Relaxed structures from a DFT study of these cases, among others:
- the reaction Al(acac)* + F* + Hacac(g) → Al(acac)2* + HF(g) at a top Al atom (originally bonded to 4 F and 2 O) on amorphous AlOF
- the reaction Al(acac)2* + F* → Al vacancy + AlF(acac)2(g) at a top Al atom (originally bonded to 4 F and 2 O) on amorphous AlOF
- the reaction Al* + 3 F* → Al vacancy + AlF3(g) at a top Al atom (originally bonded to 4 F and 2 O) on amorphous AlOF
- the reaction Al* + 3 F* + 2 Hacac(g) → Al vacancy + AlF(acac)2(g) + 2 HF(g) at a top Al atom (originally bonded to 4 F and 2 O) on amorphous AlOF
- the vacancy left by removing a top Al atom (originally bonded to 4 F and 2 O) and 3 F on amorphous AlOF
- the reaction Al(acac)* + F* + Sn(acac)2(g) → Al(acac)2* + SnF(acac)(g) at a top Al atom (originally bonded to 4 F and 2 O) on amorphous AlOF
- the reaction Al* + 3 F* + 2 Sn(acac)2(g) → Al vacancy + AlF(acac)2(g) + 2 SnF(acac)(g) at a top Al atom (originally bonded to 4 F and 2 O) on amorphous AlOF
- a top Al atom (originally bonded to 4 F and 2 O) carrying 1 acac (the surface has 1 F fewer) on amorphous AlOF

They can include metastable forms and reference structures, such as a clean host or a free molecule. Learned potentials proposed many of the starting structures, and made any amorphous part.

A slab (Al36C10F34H14O40), relaxed in r2SCAN+rVV10 with the first 50 atoms held:
134
Lattice="11.8 0 0 0 11.8 0 0 0 30" pbc="T T F"
F 10.697 7.894 6
F 9.956 0.698 6.312
F 0.081 10.541 6.388
F 7.578 2.884 6.626
F 10.168 3.12 6.922
Al 11.182 9.065 7.038
F 0.736 4.896 7.112
F 4.406 11.67 7.09
F 0.494 1.266 7.216
F 5.581 4.692 7.21
Al 8.903 1.732 7.39
Al 10.992 11.716 7.613
F 3.149 5.864 7.743
O 7.801 0.434 7.751
O 10.007 10.14 7.834
Al 11.315 3.894 7.93
F 7.989 8.231 7.868
F 2.638 10.022 7.952
Al 6.657 3.512 8.078
O 0.449 8.503 8.326
O 5.63 2.116 8.474
Al 1.987 4.706 8.517
Al 3.735 11.307 8.586
O 10.121 1.186 8.706
Al 4.669 5.369 8.722
Al 6.506 0.613 8.793
F 8.25 3.054 8.789
O 0.904 3.211 8.783
F 10.396 4.955 8.819
Al 1.187 1.349 8.881
O 0.516 11.398 8.9
O 2.969 1.115 9.017
O 3.532 3.892 8.958
O 5.281 7.063 9.12
Al 8.951 9.459 9.069
Al 6.886 7.761 9.151
Al 1.305 9.852 9.228
F 1.041 6.029 9.378
O 5.343 11.234 9.398
Al 4.187 2.355 9.492
O 6.14 4.533 9.494
Al 11.675 7.544 9.806
O 9.956 8.141 9.762
O 7.263 9.385 9.835
O 7.86 6.577 10.014
F 2.766 10.49 10.148
Al 9.255 0.782 10.188
F 3.42 5.972 10.242
F 9.342 10.8 10.253
O 7.462 0.971 10.381
F 0.789 1.405 10.608
O 0.821 8.838 10.681
Al 5.93 10.287 10.805
Al 6.936 5.291 10.933
Al 4.455 7.2 10.942
O 4.88 8.903 11.01
O 4.974 2.03 11.086
O 10.969 6.365 11.119
Al 9.276 7.093 11.073
Al 6.724 2.109 11.527
F 2.416 3.358 11.466
O 9.992 1.264 11.638
F 11.762 3.46 11.679
O 7.464 3.7 11.75
O 5.522 6.001 11.765
O 4.698 11.165 11.974
Al 1.114 2.135 12.146
F 2.64 1.053 12.202
Al 11.621 5.146 12.152
O 3.274 7.775 12.331
Al 0.705 9.354 12.338
Al 3.773 9.603 12.304
F 6.963 10.115 12.32
O 8.258 5.945 12.364
O 9.274 8.234 12.453
Al 4.562 1.029 12.612
O 11.071 10.266 12.695
Al 10.614 0.195 12.81
O 1.396 5.368 12.813
O 2.145 10.241 12.857
Al 2.841 4.128 13.032
O 6.455 1.253 13.076
Al 8.423 4.364 13.139
O 0.439 0.844 13.199
F 10.282 4.661 13.18
F 0.734 7.84 13.16
F 4.104 2.862 13.332
O 6.453 7.636 13.427
Al 2.314 6.782 13.464
O 3.688 5.513 13.616
Al 5.325 6.258 13.587
Al 8.197 7.384 13.605
Al 9.588 9.614 13.618
F 1.636 2.99 13.705
O 9.128 11.428 13.676
Al 1.94 11.752 13.792
Al 6.487 9.353 13.897
F 4.701 9.452 13.869
F 8.611 3.025 14.123
Al 7.621 0.438 14.196
F 3.662 0.46 14.153
O 6.337 4.923 14.381
O 8.125 9.01 14.499
F 6.475 10.963 14.68
O 8.896 6.255 14.827
O 10.666 8.894 14.9
H 5.871 2.427 15.046
F 2.105 7.14 15.097
O 4.901 7.124 15.233
F 1.496 11.38 15.35
C 5.896 4.452 15.543
F 7.983 0.968 15.727
H 7.298 2.905 15.912
C 6.225 3.056 15.862
C 9.525 6.203 15.966
C 10.915 8.364 16.018
H 9.433 4.08 16.119
C 4.764 6.515 16.327
H 1.098 8.881 16.436
C 5.171 5.176 16.472
C 10.395 7.137 16.498
C 9.249 4.957 16.745
H 5.771 2.733 16.795
H 11.76 10.15 16.811
C 0.112 9.074 16.871
H 8.188 4.937 17.01
H 3.06 7.285 17.253
H 4.929 4.667 17.394
H 10.787 6.856 17.465
C 4.135 7.257 17.455
H 4.486 8.29 17.455
H 9.845 4.891 17.65
H 0.103 8.73 17.903
H 4.316 6.789 18.419

A slab (Al36C10F34H14O40), relaxed in r2SCAN+rVV10 with the first 50 atoms held:
134
Lattice="11.8 0 0 0 11.8 0 0 0 30" pbc="T T F"
F 10.697 7.894 6
F 9.956 0.698 6.312
F 0.081 10.541 6.388
F 7.578 2.884 6.626
F 10.168 3.12 6.922
Al 11.182 9.065 7.038
F 0.736 4.896 7.112
F 4.406 11.67 7.09
F 0.494 1.266 7.216
F 5.581 4.692 7.21
Al 8.903 1.732 7.39
Al 10.992 11.716 7.613
F 3.149 5.864 7.743
O 7.801 0.434 7.751
O 10.007 10.14 7.834
Al 11.315 3.894 7.93
F 7.989 8.231 7.868
F 2.638 10.022 7.952
Al 6.657 3.512 8.078
O 0.449 8.503 8.326
O 5.63 2.116 8.474
Al 1.987 4.706 8.517
Al 3.735 11.307 8.586
O 10.121 1.186 8.706
Al 4.669 5.369 8.722
Al 6.506 0.613 8.793
F 8.25 3.054 8.789
O 0.904 3.211 8.783
F 10.396 4.955 8.819
Al 1.187 1.349 8.881
O 0.516 11.398 8.9
O 2.969 1.115 9.017
O 3.532 3.892 8.958
O 5.281 7.063 9.12
Al 8.951 9.459 9.069
Al 6.886 7.761 9.151
Al 1.305 9.852 9.228
F 1.041 6.029 9.378
O 5.343 11.234 9.398
Al 4.187 2.355 9.492
O 6.14 4.533 9.494
Al 11.675 7.544 9.806
O 9.956 8.141 9.762
O 7.263 9.385 9.835
O 7.86 6.577 10.014
F 2.766 10.49 10.148
Al 9.255 0.782 10.188
F 3.42 5.972 10.242
F 9.342 10.8 10.253
O 7.462 0.971 10.381
F 0.729 1.446 10.604
O 0.858 8.815 10.682
Al 5.922 10.28 10.801
Al 6.947 5.275 10.936
Al 4.47 7.197 10.917
O 4.859 8.903 10.994
O 4.959 1.992 11.076
O 10.985 6.356 11.083
Al 9.303 7.06 11.063
F 2.372 3.29 11.426
Al 6.697 2.084 11.538
O 9.961 1.25 11.654
O 5.517 5.989 11.739
F 11.655 3.5 11.868
O 7.297 3.694 11.914
O 4.699 11.145 11.977
F 2.603 1.021 12.208
Al 1.046 2.154 12.155
Al 11.669 5.251 12.231
O 8.254 5.892 12.341
Al 0.715 9.324 12.345
Al 3.799 9.584 12.344
F 6.964 10.108 12.339
O 3.411 7.722 12.44
O 9.325 8.169 12.48
Al 4.521 1.006 12.595
O 1.539 5.383 12.632
O 11.078 10.246 12.614
Al 10.61 0.148 12.779
O 2.16 10.207 12.878
Al 2.857 4.113 12.959
O 6.45 1.201 13.073
F 0.801 7.8 13.149
O 0.415 0.832 13.193
F 4.103 2.827 13.282
Al 7.932 4.515 13.422
O 6.447 7.621 13.38
Al 5.235 6.319 13.518
Al 2.34 6.735 13.484
F 10.715 5.26 13.598
Al 8.188 7.348 13.563
F 1.646 3.009 13.695
O 3.705 5.441 13.662
Al 9.669 9.558 13.669
O 9.142 11.372 13.68
Al 1.93 11.743 13.781
Al 6.519 9.313 13.906
F 4.741 9.467 13.9
Al 7.611 0.342 14.136
F 3.67 0.442 14.143
O 8.918 3.323 14.293
O 6.249 4.875 14.312
O 8.152 8.923 14.504
F 6.525 10.894 14.742
O 8.481 5.959 14.772
H 5.893 2.398 14.923
F 10.746 9.061 14.881
H 11.448 2.467 15.02
F 2.108 6.999 15.125
O 4.91 7.143 15.206
H 10.132 1.356 15.431
C 9.625 3.426 15.372
F 1.5 11.467 15.359
C 5.782 4.414 15.494
F 7.946 1.055 15.604
C 10.571 2.324 15.66
C 6.074 3.009 15.803
C 9.12 5.785 15.9
H 7.12 2.878 16.07
C 9.597 4.531 16.234
H 10.078 7.636 16.208
C 4.738 6.527 16.286
C 5.086 5.161 16.406
H 5.469 2.651 16.632
H 10.909 2.337 16.693
C 9.371 6.976 16.732
H 8.457 7.564 16.84
H 10.166 4.452 17.148
H 3.062 7.32 17.215
H 4.806 4.649 17.315
C 4.136 7.269 17.423
H 4.502 8.295 17.434
H 9.775 6.704 17.703
H 4.305 6.784 18.382

A slab (Al36C10F34H14O40), relaxed in r2SCAN+rVV10 with the first 50 atoms held:
134
Lattice="11.8 0 0 0 11.8 0 0 0 30" pbc="T T F"
F 10.697 7.894 6
F 9.956 0.698 6.312
F 0.081 10.541 6.388
F 7.578 2.884 6.626
F 10.168 3.12 6.922
Al 11.182 9.065 7.038
F 0.736 4.896 7.112
F 4.406 11.67 7.09
F 0.494 1.266 7.216
F 5.581 4.692 7.21
Al 8.903 1.732 7.39
Al 10.992 11.716 7.613
F 3.149 5.864 7.743
O 7.801 0.434 7.751
O 10.007 10.14 7.834
Al 11.315 3.894 7.93
F 7.989 8.231 7.868
F 2.638 10.022 7.952
Al 6.657 3.512 8.078
O 0.449 8.503 8.326
O 5.63 2.116 8.474
Al 1.987 4.706 8.517
Al 3.735 11.307 8.586
O 10.121 1.186 8.706
Al 4.669 5.369 8.722
Al 6.506 0.613 8.793
F 8.25 3.054 8.789
O 0.904 3.211 8.783
F 10.396 4.955 8.819
Al 1.187 1.349 8.881
O 0.516 11.398 8.9
O 2.969 1.115 9.017
O 3.532 3.892 8.958
O 5.281 7.063 9.12
Al 8.951 9.459 9.069
Al 6.886 7.761 9.151
Al 1.305 9.852 9.228
F 1.041 6.029 9.378
O 5.343 11.234 9.398
Al 4.187 2.355 9.492
O 6.14 4.533 9.494
Al 11.675 7.544 9.806
O 9.956 8.141 9.762
O 7.263 9.385 9.835
O 7.86 6.577 10.014
F 2.766 10.49 10.148
Al 9.255 0.782 10.188
F 3.42 5.972 10.242
F 9.342 10.8 10.253
O 7.462 0.971 10.381
F 0.76 1.389 10.599
O 0.832 8.83 10.681
Al 5.921 10.279 10.807
Al 4.457 7.191 10.94
Al 6.947 5.279 10.952
O 4.874 8.895 11.011
O 4.98 2.025 11.089
O 10.971 6.359 11.08
Al 9.282 7.085 11.064
F 2.399 3.321 11.445
Al 6.731 2.1 11.551
O 9.956 1.258 11.659
F 11.741 3.432 11.67
O 5.506 5.97 11.757
O 7.464 3.682 11.887
O 4.688 11.152 11.972
Al 1.095 2.107 12.135
Al 11.629 5.134 12.089
F 2.621 1.032 12.19
O 8.229 5.952 12.298
O 3.28 7.755 12.34
Al 0.686 9.338 12.344
Al 3.759 9.588 12.307
F 6.952 10.093 12.342
O 9.324 8.176 12.499
Al 4.536 1.016 12.601
O 11.047 10.256 12.631
Al 10.59 0.157 12.797
O 1.397 5.348 12.754
O 2.13 10.222 12.875
Al 2.82 4.109 13.003
O 6.447 1.211 13.081
F 10.295 4.735 13.128
F 0.725 7.813 13.146
O 0.416 0.823 13.192
F 4.077 2.837 13.321
Al 8.391 4.478 13.271
O 6.418 7.6 13.394
Al 2.286 6.761 13.451
O 3.657 5.485 13.602
Al 5.273 6.238 13.57
Al 8.155 7.35 13.557
F 1.608 2.979 13.691
Al 9.636 9.57 13.688
O 9.117 11.392 13.705
Al 1.918 11.731 13.81
Al 6.469 9.294 13.903
F 4.688 9.432 13.866
F 3.65 0.442 14.142
Al 7.572 0.337 14.173
O 8.878 3.169 14.408
O 6.23 4.871 14.381
O 8.114 8.92 14.505
O 8.622 5.904 14.685
F 6.458 10.879 14.717
F 10.704 9.086 14.914
H 5.977 2.41 14.97
F 2.075 7.045 15.091
H 11.349 2.164 15.159
O 4.883 7.118 15.217
F 1.479 11.472 15.387
C 9.624 3.311 15.453
C 5.759 4.417 15.534
F 7.844 0.963 15.692
H 9.962 1.222 15.716
C 10.486 2.167 15.836
C 9.212 5.738 15.847
C 6.068 3.016 15.865
H 7.094 2.919 16.213
C 9.699 4.495 16.209
H 10.041 7.655 16.188
C 4.684 6.51 16.306
C 5.031 5.155 16.448
H 5.412 2.633 16.643
C 9.383 6.933 16.694
H 8.425 7.448 16.805
H 10.865 2.26 16.851
H 10.26 4.447 17.13
H 3.013 7.426 17.145
H 4.752 4.648 17.361
C 4.062 7.278 17.417
H 4.514 8.269 17.478
H 9.792 6.675 17.666
H 4.133 6.766 18.374

A slab (Al36C10F34H14O40), relaxed in r2SCAN+rVV10 with the first 50 atoms held:
134
Lattice="11.8 0 0 0 11.8 0 0 0 30" pbc="T T F"
F 10.697 7.894 6
F 9.956 0.698 6.312
F 0.081 10.541 6.388
F 7.578 2.884 6.626
F 10.168 3.12 6.922
Al 11.182 9.065 7.038
F 0.736 4.896 7.112
F 4.406 11.67 7.09
F 0.494 1.266 7.216
F 5.581 4.692 7.21
Al 8.903 1.732 7.39
Al 10.992 11.716 7.613
F 3.149 5.864 7.743
O 7.801 0.434 7.751
O 10.007 10.14 7.834
Al 11.315 3.894 7.93
F 7.989 8.231 7.868
F 2.638 10.022 7.952
Al 6.657 3.512 8.078
O 0.449 8.503 8.326
O 5.63 2.116 8.474
Al 1.987 4.706 8.517
Al 3.735 11.307 8.586
O 10.121 1.186 8.706
Al 4.669 5.369 8.722
Al 6.506 0.613 8.793
F 8.25 3.054 8.789
O 0.904 3.211 8.783
F 10.396 4.955 8.819
Al 1.187 1.349 8.881
O 0.516 11.398 8.9
O 2.969 1.115 9.017
O 3.532 3.892 8.958
O 5.281 7.063 9.12
Al 8.951 9.459 9.069
Al 6.886 7.761 9.151
Al 1.305 9.852 9.228
F 1.041 6.029 9.378
O 5.343 11.234 9.398
Al 4.187 2.355 9.492
O 6.14 4.533 9.494
Al 11.675 7.544 9.806
O 9.956 8.141 9.762
O 7.263 9.385 9.835
O 7.86 6.577 10.014
F 2.766 10.49 10.148
Al 9.255 0.782 10.188
F 3.42 5.972 10.242
F 9.342 10.8 10.253
O 7.462 0.971 10.381
F 0.729 1.446 10.603
O 0.855 8.817 10.683
Al 5.923 10.281 10.801
Al 6.948 5.275 10.937
Al 4.468 7.198 10.917
O 4.862 8.904 10.993
O 4.959 1.993 11.076
O 10.985 6.356 11.083
Al 9.304 7.06 11.063
F 2.372 3.293 11.427
Al 6.698 2.084 11.538
O 9.959 1.251 11.656
O 5.516 5.988 11.74
F 11.656 3.503 11.866
O 7.298 3.693 11.915
O 4.697 11.146 11.976
F 2.603 1.024 12.208
Al 1.049 2.157 12.153
Al 11.668 5.252 12.233
O 8.253 5.891 12.341
Al 0.713 9.326 12.345
Al 3.794 9.586 12.337
F 6.963 10.11 12.338
O 3.397 7.728 12.425
O 9.325 8.169 12.48
Al 4.521 1.007 12.595
O 1.538 5.386 12.636
O 11.076 10.248 12.616
Al 10.607 0.15 12.781
O 2.157 10.21 12.877
Al 2.856 4.117 12.96
O 6.449 1.2 13.072
O 0.414 0.836 13.191
F 0.793 7.8 13.15
F 4.104 2.831 13.284
Al 7.935 4.514 13.424
O 6.446 7.621 13.374
Al 5.242 6.313 13.521
Al 2.339 6.743 13.479
F 10.712 5.259 13.598
Al 8.186 7.35 13.561
F 1.647 3.011 13.694
O 3.706 5.449 13.659
Al 9.665 9.56 13.669
O 9.14 11.373 13.682
Al 1.929 11.746 13.781
Al 6.513 9.312 13.903
F 4.734 9.461 13.895
Al 7.606 0.337 14.136
F 3.669 0.444 14.143
O 8.916 3.327 14.305
O 6.252 4.872 14.311
O 8.147 8.925 14.501
F 6.515 10.892 14.739
O 8.478 5.965 14.772
H 11.337 2.328 14.89
H 5.96 2.399 14.896
F 10.739 9.062 14.884
F 2.124 7.022 15.12
O 4.926 7.137 15.212
C 9.63 3.438 15.38
F 1.495 11.476 15.359
C 5.779 4.404 15.487
F 7.933 1.043 15.609
H 10.051 1.372 15.628
C 10.568 2.33 15.668
C 6.077 3 15.792
C 9.113 5.795 15.903
H 7.108 2.886 16.124
C 9.6 4.545 16.238
H 10.059 7.653 16.217
C 4.744 6.516 16.288
C 5.079 5.147 16.4
H 11.059 2.446 16.63
H 5.429 2.619 16.578
C 9.353 6.988 16.737
H 8.433 7.568 16.84
H 10.171 4.471 17.151
H 3.09 7.379 17.199
H 4.794 4.63 17.305
C 4.154 7.26 17.43
H 4.579 8.263 17.476
H 9.753 6.717 17.71
H 4.274 6.744 18.379

A slab (Al36C10F34H14O40), relaxed in r2SCAN+rVV10 with the first 50 atoms held:
134
Lattice="11.8 0 0 0 11.8 0 0 0 30" pbc="T T F"
F 10.697 7.894 6
F 9.956 0.698 6.312
F 0.081 10.541 6.388
F 7.578 2.884 6.626
F 10.168 3.12 6.922
Al 11.182 9.065 7.038
F 0.736 4.896 7.112
F 4.406 11.67 7.09
F 0.494 1.266 7.216
F 5.581 4.692 7.21
Al 8.903 1.732 7.39
Al 10.992 11.716 7.613
F 3.149 5.864 7.743
O 7.801 0.434 7.751
O 10.007 10.14 7.834
Al 11.315 3.894 7.93
F 7.989 8.231 7.868
F 2.638 10.022 7.952
Al 6.657 3.512 8.078
O 0.449 8.503 8.326
O 5.63 2.116 8.474
Al 1.987 4.706 8.517
Al 3.735 11.307 8.586
O 10.121 1.186 8.706
Al 4.669 5.369 8.722
Al 6.506 0.613 8.793
F 8.25 3.054 8.789
O 0.904 3.211 8.783
F 10.396 4.955 8.819
Al 1.187 1.349 8.881
O 0.516 11.398 8.9
O 2.969 1.115 9.017
O 3.532 3.892 8.958
O 5.281 7.063 9.12
Al 8.951 9.459 9.069
Al 6.886 7.761 9.151
Al 1.305 9.852 9.228
F 1.041 6.029 9.378
O 5.343 11.234 9.398
Al 4.187 2.355 9.492
O 6.14 4.533 9.494
Al 11.675 7.544 9.806
O 9.956 8.141 9.762
O 7.263 9.385 9.835
O 7.86 6.577 10.014
F 2.766 10.49 10.148
Al 9.255 0.782 10.188
F 3.42 5.972 10.242
F 9.342 10.8 10.253
O 7.462 0.971 10.381
F 0.731 1.428 10.594
O 0.816 8.832 10.683
Al 6.992 5.254 10.907
Al 4.463 7.215 10.924
Al 5.967 10.332 10.866
O 4.935 2.05 11.066
O 10.977 6.386 11.139
Al 9.266 7.099 11.072
O 5.04 8.862 11.171
Al 6.684 2.104 11.507
F 2.378 3.393 11.497
O 9.973 1.206 11.672
O 5.552 5.987 11.706
F 11.753 3.452 11.764
O 7.516 3.656 11.767
O 4.65 11.119 12.032
F 2.634 1.067 12.101
Al 1.106 2.086 12.149
Al 11.623 5.16 12.178
O 3.223 7.741 12.231
F 7.153 10.659 12.203
O 8.151 5.967 12.367
O 9.116 8.227 12.433
Al 0.701 9.306 12.351
Al 3.81 9.545 12.394
Al 4.482 1.022 12.582
O 11.042 10.174 12.716
Al 10.586 0.103 12.821
O 1.399 5.36 12.904
O 2.134 10.185 12.896
O 6.312 1.23 12.997
Al 2.8 4.097 13.086
F 10.2 4.742 13.093
O 0.428 0.776 13.194
Al 8.304 4.412 13.248
F 0.732 7.799 13.199
F 4.069 2.857 13.334
Al 5.402 5.883 13.45
Al 2.356 6.802 13.462
Al 7.983 7.393 13.576
Al 9.482 9.546 13.605
F 1.613 2.933 13.735
O 3.73 5.461 13.691
O 9.111 11.334 13.706
Al 7.348 11.795 13.764
Al 1.864 11.653 13.863
F 6.557 4.655 13.985
O 6.217 7.3 14.007
F 4.528 9.22 14.008
F 3.517 0.471 14.147
O 7.92 9.003 14.414
O 8.742 3.29 14.546
F 6.201 10.794 14.651
O 8.771 6.37 14.841
Al 6.159 8.976 14.796
O 10.529 8.829 14.928
H 11.587 3.564 15.034
F 2.347 7.287 15.062
O 7.624 1.009 15.261
H 10.599 4.959 15.446
F 1.354 11.304 15.405
C 9.588 3.047 15.493
C 10.79 3.92 15.692
C 8.827 6.601 16.128
C 10.61 8.398 16.118
C 8.487 0.946 16.184
C 9.448 1.954 16.342
F 5.877 8.726 16.416
H 0.866 8.46 16.492
H 8.586 10.648 16.484
H 7.773 4.796 16.589
H 11.156 3.838 16.714
C 9.718 7.475 16.718
H 0.074 9.983 16.775
H 6.896 6.3 16.86
C 11.758 8.908 16.915
C 7.876 5.815 16.962
H 10.18 1.844 17.129
C 8.468 11.554 17.087
H 7.482 11.474 17.551
H 9.782 7.414 17.797
H 9.24 11.591 17.853
H 8.144 5.814 18.016
H 11.691 8.645 17.968

A slab (Al36C10F34H14O40), relaxed in r2SCAN+rVV10 with the first 50 atoms held:
134
Lattice="11.8 0 0 0 11.8 0 0 0 30" pbc="T T F"
F 10.697 7.894 6
F 9.956 0.698 6.312
F 0.081 10.541 6.388
F 7.578 2.884 6.626
F 10.168 3.12 6.922
Al 11.182 9.065 7.038
F 0.736 4.896 7.112
F 4.406 11.67 7.09
F 0.494 1.266 7.216
F 5.581 4.692 7.21
Al 8.903 1.732 7.39
Al 10.992 11.716 7.613
F 3.149 5.864 7.743
O 7.801 0.434 7.751
O 10.007 10.14 7.834
Al 11.315 3.894 7.93
F 7.989 8.231 7.868
F 2.638 10.022 7.952
Al 6.657 3.512 8.078
O 0.449 8.503 8.326
O 5.63 2.116 8.474
Al 1.987 4.706 8.517
Al 3.735 11.307 8.586
O 10.121 1.186 8.706
Al 4.669 5.369 8.722
Al 6.506 0.613 8.793
F 8.25 3.054 8.789
O 0.904 3.211 8.783
F 10.396 4.955 8.819
Al 1.187 1.349 8.881
O 0.516 11.398 8.9
O 2.969 1.115 9.017
O 3.532 3.892 8.958
O 5.281 7.063 9.12
Al 8.951 9.459 9.069
Al 6.886 7.761 9.151
Al 1.305 9.852 9.228
F 1.041 6.029 9.378
O 5.343 11.234 9.398
Al 4.187 2.355 9.492
O 6.14 4.533 9.494
Al 11.675 7.544 9.806
O 9.956 8.141 9.762
O 7.263 9.385 9.835
O 7.86 6.577 10.014
F 2.766 10.49 10.148
Al 9.255 0.782 10.188
F 3.42 5.972 10.242
F 9.342 10.8 10.253
O 7.462 0.971 10.381
F 0.749 1.431 10.602
O 0.735 8.893 10.702
Al 7.014 5.257 10.92
Al 4.467 7.232 10.905
Al 5.994 10.321 10.854
O 4.945 2.047 11.07
Al 9.242 7.082 11.052
O 5.006 8.895 11.123
O 10.974 6.408 11.162
Al 6.698 2.13 11.506
F 2.392 3.413 11.495
O 9.998 1.232 11.648
O 5.587 6.047 11.697
F 11.768 3.481 11.753
O 7.53 3.668 11.783
O 4.708 11.141 12.049
F 2.63 1.075 12.12
Al 1.112 2.122 12.145
F 7.326 10.49 12.144
Al 11.605 5.182 12.211
O 3.212 7.778 12.196
O 8.912 8.304 12.258
O 8.246 5.953 12.374
Al 0.548 9.382 12.37
Al 3.784 9.574 12.353
Al 4.478 1.048 12.585
O 10.824 10.239 12.772
Al 10.543 0.22 12.901
O 1.397 5.399 12.907
O 2.062 10.224 12.862
O 6.305 1.319 13.049
Al 2.816 4.147 13.075
Al 8.923 9.858 13.079
O 0.413 0.824 13.221
F 10.228 4.704 13.155
F 0.726 7.88 13.209
F 4.055 2.87 13.337
Al 8.27 4.431 13.351
Al 5.443 5.944 13.442
Al 2.354 6.851 13.431
O 3.749 5.522 13.65
F 1.625 2.971 13.725
Al 8.249 7.343 13.694
O 8.956 11.61 13.734
F 6.405 4.541 13.886
F 4.603 9.222 13.936
Al 1.852 11.674 13.865
O 6.363 7.288 14.046
Al 7.307 0.366 14.106
F 3.512 0.469 14.159
O 8.012 9.057 14.404
O 8.739 3.026 14.454
O 10.073 7.517 14.488
F 6.272 10.852 14.583
Al 6.24 8.986 14.736
H 11.541 3.301 14.788
O 8.368 5.732 14.821
F 2.372 7.321 15.038
C 9.573 2.849 15.426
H 10.673 4.709 15.37
F 1.302 11.275 15.382
C 10.834 3.649 15.542
O 7.299 1.088 15.722
C 10.234 7.533 15.743
H 0.513 7.931 15.924
H 11.307 9.356 15.909
C 8.475 5.892 16.122
C 11.361 8.333 16.291
C 9.372 1.899 16.435
F 5.931 8.85 16.367
H 11.289 3.501 16.517
C 8.237 1.112 16.593
H 7.409 4.094 16.565
C 9.372 6.806 16.615
H 6.577 5.594 16.945
C 7.552 5.095 16.972
H 10.131 1.836 17.2
H 11.372 8.346 17.378
H 7.872 11.035 17.487
H 9.465 6.934 17.684
C 8.029 0.271 17.804
H 7.885 5.047 18.006
H 7.1 0.578 18.291
H 8.855 0.331 18.507

A slab (Al36C10F34H14O40), relaxed in r2SCAN+rVV10 with the first 50 atoms held:
134
Lattice="11.8 0 0 0 11.8 0 0 0 30" pbc="T T F"
F 10.697 7.894 6
F 9.956 0.698 6.312
F 0.081 10.541 6.388
F 7.578 2.884 6.626
F 10.168 3.12 6.922
Al 11.182 9.065 7.038
F 0.736 4.896 7.112
F 4.406 11.67 7.09
F 0.494 1.266 7.216
F 5.581 4.692 7.21
Al 8.903 1.732 7.39
Al 10.992 11.716 7.613
F 3.149 5.864 7.743
O 7.801 0.434 7.751
O 10.007 10.14 7.834
Al 11.315 3.894 7.93
F 7.989 8.231 7.868
F 2.638 10.022 7.952
Al 6.657 3.512 8.078
O 0.449 8.503 8.326
O 5.63 2.116 8.474
Al 1.987 4.706 8.517
Al 3.735 11.307 8.586
O 10.121 1.186 8.706
Al 4.669 5.369 8.722
Al 6.506 0.613 8.793
F 8.25 3.054 8.789
O 0.904 3.211 8.783
F 10.396 4.955 8.819
Al 1.187 1.349 8.881
O 0.516 11.398 8.9
O 2.969 1.115 9.017
O 3.532 3.892 8.958
O 5.281 7.063 9.12
Al 8.951 9.459 9.069
Al 6.886 7.761 9.151
Al 1.305 9.852 9.228
F 1.041 6.029 9.378
O 5.343 11.234 9.398
Al 4.187 2.355 9.492
O 6.14 4.533 9.494
Al 11.675 7.544 9.806
O 9.956 8.141 9.762
O 7.263 9.385 9.835
O 7.86 6.577 10.014
F 2.766 10.49 10.148
Al 9.255 0.782 10.188
F 3.42 5.972 10.242
F 9.342 10.8 10.253
O 7.462 0.971 10.381
F 0.733 1.377 10.594
O 0.845 8.82 10.682
Al 5.925 10.275 10.802
Al 6.953 5.288 10.952
Al 4.466 7.174 10.993
O 4.957 2.017 11.07
O 10.964 6.353 11.093
Al 9.279 7.088 11.073
O 4.971 8.854 11.136
F 2.38 3.278 11.43
Al 6.706 2.137 11.497
O 9.943 1.199 11.682
F 11.719 3.397 11.708
O 5.542 5.988 11.805
O 7.455 3.695 11.856
O 4.734 11.103 12.046
Al 1.086 2.066 12.137
Al 11.592 5.11 12.115
F 7.207 10.467 12.122
F 2.627 0.99 12.152
O 8.178 5.978 12.326
O 3.307 7.725 12.399
Al 0.75 9.304 12.357
O 9.289 8.188 12.497
Al 3.872 9.524 12.483
Al 4.505 1.001 12.579
O 11.097 10.206 12.668
Al 10.619 0.104 12.801
O 1.382 5.302 12.753
O 2.188 10.176 12.931
O 6.438 1.18 12.98
Al 2.795 4.052 12.985
F 10.244 4.729 13.133
F 0.754 7.773 13.148
O 0.432 0.778 13.199
F 4.078 2.783 13.304
Al 8.281 4.496 13.321
Al 7.442 11.609 13.422
Al 2.292 6.697 13.463
O 3.664 5.402 13.559
Al 5.295 6.099 13.64
Al 8.104 7.388 13.565
F 1.614 2.922 13.691
O 6.364 7.523 13.727
Al 9.683 9.511 13.728
O 9.151 11.35 13.728
Al 1.92 11.684 13.847
F 3.629 0.439 14.147
F 4.701 9.389 14.082
O 6.333 4.653 14.299
O 8.811 3.162 14.41
O 8.152 8.922 14.54
O 8.613 5.912 14.705
F 6.544 10.893 14.707
H 6.737 2.192 14.816
Al 6.36 9.004 14.809
F 10.753 9.017 14.94
F 2.06 6.925 15.106
C 5.928 4.073 15.439
O 4.793 6.711 15.354
F 1.458 11.456 15.42
H 10.966 1.818 15.488
C 9.43 3.264 15.534
C 6.29 2.644 15.687
H 9.385 1.155 15.861
H 5.384 2.092 15.941
C 9.158 5.722 15.879
C 10.04 2.007 16.047
H 10.019 7.617 16.237
C 9.561 4.45 16.27
C 5.182 4.687 16.416
C 4.696 6.019 16.393
F 6.104 8.851 16.447
H 6.967 2.563 16.54
C 9.347 6.905 16.737
H 8.397 7.436 16.852
H 10.297 2.067 17.102
H 10.051 4.374 17.229
H 4.964 4.085 17.288
H 3.027 6.892 17.288
C 4.051 6.641 17.575
H 9.752 6.633 17.708
H 4.562 7.584 17.778
H 4.06 5.997 18.451
